Relaxed surfaces of Mg3K6As4S16 (I-43d)

Miller indices refer to the conventional cell with roughly a = 14.5 Å. A slab's termination, or an adsorbate's site, needn't be the most stable one. Unless it was free, the lattice is the bulk crystal's, which may come from another functional.

A (100) slab (16 As, 24 K, 12 Mg and 64 S atoms), relaxed in r2SCAN with the first 49 atoms held:
116
Lattice="14.5002 0 0 0 14.5002 0 0 0 29.8967" pbc="T T F"
S 2.815 2.038 12.243
S 11.686 5.213 12.243
S 9.288 2.65 12.407
S 5.213 4.6 12.407
As 10.442 10.442 12.785
As 4.058 11.308 12.785
K 0 3.625 13.061
Mg 1.813 0 13.218
K 7.093 0 13.218
K 11.032 0 13.218
K 3.468 7.25 13.218
K 7.407 7.25 13.218
Mg 12.688 7.25 13.218
K 0 10.875 13.374
As 4.058 3.192 13.65
As 10.442 4.058 13.65
S 5.213 9.9 14.028
S 9.288 11.85 14.028
S 11.686 9.288 14.193
S 2.815 12.463 14.193
S 11.85 2.815 14.805
S 2.65 4.436 14.805
S 5.274 1.976 14.867
S 9.226 5.274 14.867
Mg 7.25 10.875 15.03
S 1.649 8.899 15.194
S 12.851 12.851 15.194
S 0.81 0.975 15.255
S 13.69 6.275 15.255
S 8.838 0.81 15.868
S 5.663 6.44 15.868
S 8.225 8.838 16.032
S 6.275 12.913 16.032
As 0.433 7.683 16.41
As 14.067 14.067 16.41
K 7.25 3.625 16.686
K 3.625 0.157 16.843
Mg 10.875 1.813 16.843
Mg 3.625 5.438 16.843
K 10.875 7.093 16.843
K 3.625 10.718 16.843
K 10.875 11.032 16.843
K 0 3.625 17
As 6.817 7.683 17.276
As 7.683 14.067 17.276
S 13.525 8.838 17.653
S 0.975 12.913 17.653
S 12.913 0.81 17.818
S 1.588 6.44 17.818
S 7.876 8.192 7.935
S 6.624 13.559 7.935
S 9.777 0.743 8.317
S 4.724 6.507 8.317
S 1.154 1.691 8.524
S 13.346 5.56 8.524
S 1.412 8.073 8.534
S 13.088 13.678 8.534
As 7.889 0.128 9.242
As 6.611 7.122 9.242
Mg 0 3.625 9.535
K 10.48 3.515 9.568
K 4.02 3.735 9.568
K 10.591 7.386 9.553
K 0 10.875 9.626
K 7.25 10.875 9.62
K 3.909 14.365 9.553
As 14.324 0.46 9.759
As 0.176 6.79 9.759
Mg 3.608 8.26 9.778
Mg 10.892 13.49 9.778
S 6.573 1.687 10.16
S 7.927 5.563 10.16
S 13.107 1.951 10.805
S 1.393 5.299 10.805
S 5.782 8.373 10.857
S 8.718 13.377 10.857
S 13.53 8.132 11.046
S 0.97 13.619 11.046
Mg 7.25 3.625 11.534
S 2.674 10.043 11.496
S 11.826 11.708 11.496
S 9.225 9.233 11.554
S 5.275 12.517 11.554
S 6.458 0.912 18.409
S 8.042 6.338 18.409
S 5.57 8.959 18.412
S 8.93 12.792 18.412
Mg 0 10.875 18.719
S 9.847 2.849 18.794
S 4.653 4.401 18.794
S 2.175 1.769 19.169
S 12.325 5.481 19.169
S 9.971 9.115 19.404
S 4.529 12.635 19.404
S 2.028 10.004 19.713
S 12.472 11.746 19.713
As 3.316 3.338 20.221
As 11.184 3.912 20.221
K 7.25 10.875 20.397
Mg 3.614 0.135 20.539
K 7.25 3.625 20.455
Mg 10.886 7.115 20.539
K 14.311 0.073 20.566
K 0.189 7.177 20.566
K 4.088 7.37 20.616
K 10.413 14.38 20.616
As 11.183 10.293 20.831
As 3.317 11.458 20.831
S 12.333 2.495 21.278
S 2.167 4.755 21.278
S 4.606 2.162 21.533
S 9.895 5.088 21.533
S 12.276 8.708 21.865
S 2.224 13.042 21.865
S 4.52 10.267 22.09
S 9.98 11.483 22.09

A (110) slab (16 As, 24 K, 12 Mg and 64 S atoms), relaxed in r2SCAN with the first 34 atoms held:
116
Lattice="14.5002 0 0 0 20.5064 0 0 0 25.8132" pbc="T T F"
As 0.433 5.127 10.956
As 7.683 15.38 10.956
Mg 0 1.282 11.625
S 5.213 10.137 11.606
Mg 7.25 11.535 11.625
S 12.463 20.39 11.606
S 8.225 4.577 12.039
S 0.975 14.83 12.039
S 11.686 9.82 12.155
S 4.436 20.073 12.155
S 1.649 5.127 12.675
S 8.899 15.38 12.675
K 3.625 2.674 12.796
K 10.875 12.927 12.796
K 3.468 7.69 12.907
K 7.407 7.69 12.907
Mg 12.688 7.69 12.907
K 0.157 17.943 12.907
Mg 5.438 17.943 12.907
K 10.718 17.943 12.907
K 10.875 2.452 13.018
K 3.625 12.706 13.018
S 8.899 0 13.138
S 1.649 10.253 13.138
S 11.686 5.56 13.658
S 4.436 15.813 13.658
S 0.975 0.549 13.774
S 8.225 10.803 13.774
Mg 7.25 3.845 14.188
S 5.213 5.243 14.207
Mg 0 14.098 14.188
S 12.463 15.496 14.207
As 7.683 0 14.858
As 0.433 10.253 14.858
K 7.784 10.042 7.948
K 13.807 2.938 7.963
K 0.075 17.808 8.003
S 13.084 20.486 8.039
S 4.665 11.328 8.288
K 3.91 2.689 8.419
S 7.92 4.952 8.578
S 11.616 9.64 8.57
S 0.77 14.807 8.571
S 4.484 20.041 8.562
S 5.517 7.895 8.695
Mg 8.601 2.629 8.887
S 1.579 5.041 9.027
S 8.832 15.402 9.12
S 10.819 2.163 9.407
Mg 3.498 6.667 9.378
S 10.107 19.036 9.419
As 4.501 9.661 9.537
As 11.595 0.015 9.563
S 6.525 2.195 9.989
S 2.505 8.8 9.955
K 3.619 15.438 10.057
K 14.242 10.456 10.21
Mg 10.936 15.212 10.206
S 2.016 1.279 10.282
K 10.808 5.663 10.308
S 8.958 8.191 10.33
As 10.427 9.742 10.309
S 9.313 11.674 10.299
S 12.537 13.35 10.283
As 14.09 14.898 10.323
As 3.248 19.915 10.298
K 7.26 19.854 10.344
As 6.826 4.336 10.38
S 12.826 16.728 10.442
S 2.031 18.17 10.372
S 4.793 4.972 10.776
S 13.733 6.955 10.758
S 6.328 17.087 10.796
S 13.499 3.475 10.952
S 6.274 13.69 10.974
S 6.274 1.689 14.839
S 13.499 11.905 14.861
S 4.793 10.408 15.037
S 6.328 18.799 15.017
S 13.733 8.425 15.055
As 6.826 11.044 15.433
S 2.031 17.716 15.441
S 12.826 19.158 15.371
As 14.09 0.482 15.49
S 12.537 2.03 15.53
S 9.313 3.706 15.514
As 10.427 5.638 15.504
S 8.958 7.189 15.483
K 10.808 9.717 15.505
S 2.016 14.1 15.531
As 3.248 15.972 15.515
K 7.26 16.033 15.469
Mg 10.936 0.168 15.607
K 14.242 4.924 15.603
S 6.525 13.185 15.824
K 3.619 20.448 15.756
S 2.505 6.579 15.858
As 4.501 5.719 16.277
As 11.595 15.365 16.251
Mg 3.498 8.713 16.435
S 10.819 13.216 16.406
S 10.107 16.85 16.394
S 8.832 20.484 16.693
S 1.579 10.338 16.786
Mg 8.601 12.751 16.926
S 5.517 7.485 17.118
S 0.77 0.572 17.242
S 11.616 5.74 17.243
S 7.92 10.428 17.235
S 4.484 15.845 17.251
K 3.91 12.691 17.395
S 4.665 4.052 17.525
S 13.084 15.4 17.774
K 0.075 18.078 17.81
K 7.784 5.338 17.866
K 13.807 12.441 17.85

A (411) slab (24 As, 36 K, 18 Mg and 96 S atoms), relaxed in r2SCAN with the first 91 atoms held:
174
Lattice="20.5064 0 0 -10.2532 21.7503 0 0 0 29.2855" pbc="T T F"
S 10.37 10.178 12.039
S 1.812 13.822 12.026
K -2.563 6.094 12.113
S -1.696 13.657 12.143
K -7.579 16.812 12.224
S 5.127 0.332 12.338
S 6.939 3.763 12.315
Mg 2.563 11.479 12.261
K 2.452 17.021 12.298
K -2.563 16.865 12.409
S 0 0.768 12.492
S 3.431 3.818 12.509
As 10.253 8.026 12.503
Mg 14.098 7.25 12.688
S 5.676 21.257 12.761
S 16.642 3.206 12.942
S -5.243 12.631 12.907
S 11.516 13.861 12.864
As -5.127 20.055 12.911
S 13.048 3.075 12.961
S 0.433 10.437 12.955
S 7.921 13.951 12.961
K 5.016 8.354 13.078
K 10.142 19.438 13.152
S 9.704 1.143 13.34
As 0.612 8.314 13.523
S 4.693 11.854 13.456
As 5.739 19.189 13.523
Mg -1.282 20.542 13.543
S -0.116 4.136 13.748
S 8.441 7.78 13.735
K 12.816 0.052 13.822
S 11.949 7.615 13.851
K -2.674 10.771 13.933
Mg 7.69 5.438 13.97
K 7.801 10.98 14.007
S -5.127 16.04 14.047
S -6.939 19.472 14.024
K 12.816 10.823 14.118
As 0 1.984 14.212
S 0 16.476 14.201
S -3.431 19.527 14.218
Mg 16.661 1.208 14.397
S 4.577 15.215 14.47
S 15.496 6.589 14.615
S -1.262 7.82 14.573
As -5.127 14.013 14.62
S 9.82 4.395 14.664
S 2.332 7.909 14.67
S 7.459 18.784 14.67
S 3.864 18.914 14.651
K 5.238 2.312 14.787
K 0.111 13.396 14.861
S 10.803 16.852 15.049
As 9.641 2.272 15.232
S 5.56 5.812 15.165
As 4.514 13.148 15.232
Mg 11.535 14.5 15.251
S 1.812 1.738 15.444
K 7.69 15.761 15.531
S 0.116 19.845 15.457
S 18.811 1.574 15.56
K 12.927 4.729 15.642
K 2.452 4.938 15.716
S -3.315 13.43 15.733
Mg -7.69 21.146 15.679
K 17.943 4.781 15.827
S 15.38 9.998 15.756
S 10.253 10.434 15.91
S 13.684 13.485 15.927
As 0 17.692 15.921
Mg 3.845 16.917 16.106
S 5.676 9.174 16.179
S 15.263 0.547 16.324
S 11.516 1.778 16.282
As 15.38 7.972 16.329
S 7.921 1.867 16.379
S 2.795 12.742 16.379
S 6.389 12.872 16.36
S 10.686 20.104 16.373
K -5.238 18.021 16.496
K 10.142 7.355 16.57
S -0.549 10.81 16.757
As 5.739 7.106 16.941
As 10.865 17.981 16.941
S -5.56 21.52 16.874
Mg -1.282 8.458 16.96
K 2.563 9.719 17.24
S 10.137 13.803 17.166
S -1.812 17.447 17.153
S 1.696 17.282 17.269
S 5.451 9.107 7.77
K -2.13 10.776 7.977
S 16.077 8.484 8.283
K 2.815 7.633 8.982
K 7.612 7.114 9.09
S 0.074 12.838 9.063
K 3.226 13.353 9.108
S -4.926 11.885 9.235
S 6.393 12.3 9.21
S 5.022 3.051 9.447
As 5.536 10.332 9.505
As 15.85 9.745 9.929
S 9.781 13.329 9.922
S 14.796 2.225 10.02
S 3.441 10.357 10.246
S -0.036 16.202 10.316
K 12.676 11.897 10.445
K 7.353 1.279 10.554
Mg 8.395 11.392 10.568
S 5.052 6.383 10.674
S 10.295 6.902 10.705
K 2.621 1.296 10.826
As -0.009 14.115 10.777
S 6.943 9.508 10.988
S -2.744 9.98 10.998
S 14.869 5.592 11.099
Mg -3.481 12.369 11.136
As 5.127 4.315 11.169
S -5.033 18.76 11.208
S 14.196 9.358 11.318
S 9.553 16.537 11.35
K 10.666 3.975 11.565
S 0.582 7.21 11.57
As 14.778 3.444 11.713
S 5.602 17.868 11.747
As 9.717 14.401 11.796
Mg 7.304 16.302 12.286
Mg 1.629 5.342 12.575
Mg -2.046 15.027 17.039
K 7.562 20.438 17.347
Mg 7.042 10.664 17.42
S 13.647 7.344 17.531
S -3.421 7.464 17.621
K -2.493 20.834 17.616
K 2.36 20.837 17.557
S 15.215 3.839 17.748
As 10.337 11.667 17.66
S 4.606 3.304 17.808
S 0.362 4.2 18.014
S 3.91 6.812 17.973
S 9.035 17.538 18
S 7.52 6.911 18.06
K -4.953 11.925 18.136
S -7.915 17.497 18.079
As 15.486 1.717 18.204
S -0.299 14 18.185
K -0.11 1.187 18.321
S 11.001 4.587 18.316
S 0.442 7.707 18.491
As 4.586 1.244 18.586
Mg 12.378 8.999 18.74
S 12.245 11.426 18.744
As -0.556 11.845 18.731
S 8.741 11.199 19.047
K 7.729 3.861 19.12
S 17.301 1.227 19.17
Mg 13.085 3.627 19.157
Mg 2.578 3.679 19.186
S 13.764 1.262 19.464
As 0.247 5.784 19.554
S 2.706 1.204 19.688
K 10.739 15.518 19.698
S 6.287 0.842 19.772
S 1.184 11.335 19.809
S -2.369 11.434 19.794
S 10.663 7.865 19.865
K 16.023 5.824 20.079
As 11.03 5.701 20.243
S 2.009 5.446 20.756
S -1.485 5.873 20.777
S 13.069 5.269 20.975
K -0.553 9.064 21.145
S 9.536 5.029 21.526
